Relaxed surfaces of BaGe2 (P-3m1)

Miller indices refer to the conventional cell with roughly a = 4.3 Å, c = 5.5 Å. A slab's termination, or an adsorbate's site, needn't be the most stable one. Unless it was free, the lattice is the bulk crystal's, which may come from another functional.

A (01-11) slab (5 Ba and 10 Ge atoms), relaxed in r2SCAN:
15
Lattice="4.2454 0 0 -2.1227 6.5075 0 0 0 28.4211" pbc="T T F"
Ge 2.123 2.433 7.828
Ba 2.123 6.25 8.061
Ge 0 3.688 8.471
Ge 0 4.57 10.947
Ba 2.123 1.997 11.169
Ge 2.123 5.993 11.421
Ge 0 0.173 13.967
Ba 0 4.154 14.211
Ge 2.123 1.629 14.454
Ge 2.123 2.316 17
Ba 2.123 6.312 17.252
Ge 0 3.739 17.475
Ge 0 4.621 19.95
Ba 2.123 2.058 20.36
Ge 2.123 5.876 20.593

A (10-11) slab (5 Ba and 10 Ge atoms), relaxed in r2SCAN:
15
Lattice="4.2454 0 0 2.1227 6.5075 0 0 0 29.47" pbc="T T F"
Ge 2.123 1.695 8.133
Ba 4.245 4.665 8.603
Ge 4.245 1.129 9.402
Ge 2.123 5.626 10.966
Ba 2.123 2.393 11.696
Ge 4.245 5.626 12.47
Ge 4.245 3.482 13.974
Ba 4.245 0.276 14.735
Ge 2.123 3.578 15.495
Ge 2.123 1.433 17
Ba 4.245 4.666 17.774
Ge 4.245 1.433 18.504
Ge 2.123 5.93 20.068
Ba 2.123 2.394 20.867
Ge 4.245 5.365 21.337

A (11-22) slab (9 Ba and 18 Ge atoms), relaxed in r2SCAN:
27
Lattice="6.845 0 0 0 7.3532 0 0 0 29.6965" pbc="T T F"
Ba 5.911 3.772 8.227
Ge 2.386 4.901 8.303
Ge 2.482 2.507 8.444
Ge 0.561 1.247 9.548
Ba 4.315 0.025 9.761
Ge 1.11 6.124 10.098
Ge 6.003 4.926 11.282
Ba 2.947 3.689 11.583
Ge 6.695 2.45 11.808
Ge 4.644 1.22 12.86
Ba 1.593 0.01 13.151
Ge 5.366 6.143 13.489
Ge 3.322 4.92 14.592
Ba 0.262 3.677 14.848
Ge 4.048 2.433 15.105
Ge 2.004 1.21 16.208
Ba 5.777 7.343 16.546
Ge 2.726 6.133 16.837
Ge 0.675 4.903 17.888
Ba 4.423 3.664 18.114
Ge 1.366 2.427 18.415
Ge 6.26 1.229 19.598
Ba 3.055 7.328 19.935
Ge 6.809 6.107 20.148
Ge 4.887 4.846 21.252
Ge 4.984 2.452 21.394
Ba 1.459 3.581 21.469

A (11-20) slab (7 Ba and 14 Ge atoms), relaxed in r2SCAN:
21
Lattice="5.3694 0 0 0 7.3532 0 0 0 28.5361" pbc="T T F"
Ba 0 0 7.693
Ge 2.765 2.446 7.828
Ge 2.604 4.907 7.828
Ba 0 3.677 9.859
Ge 2.37 1.254 10.017
Ge 2.999 6.099 10.017
Ba 0 0 12.099
Ge 3.146 2.451 12.162
Ge 2.223 4.902 12.162
Ge 2.227 1.229 14.268
Ba 0 3.677 14.268
Ge 3.143 6.124 14.268
Ba 0 0 16.437
Ge 3.146 2.451 16.374
Ge 2.223 4.902 16.374
Ge 2.37 1.254 18.519
Ge 2.999 6.099 18.519
Ba 0 3.677 18.677
Ge 2.765 2.446 20.708
Ge 2.604 4.907 20.708
Ba 0 0 20.843
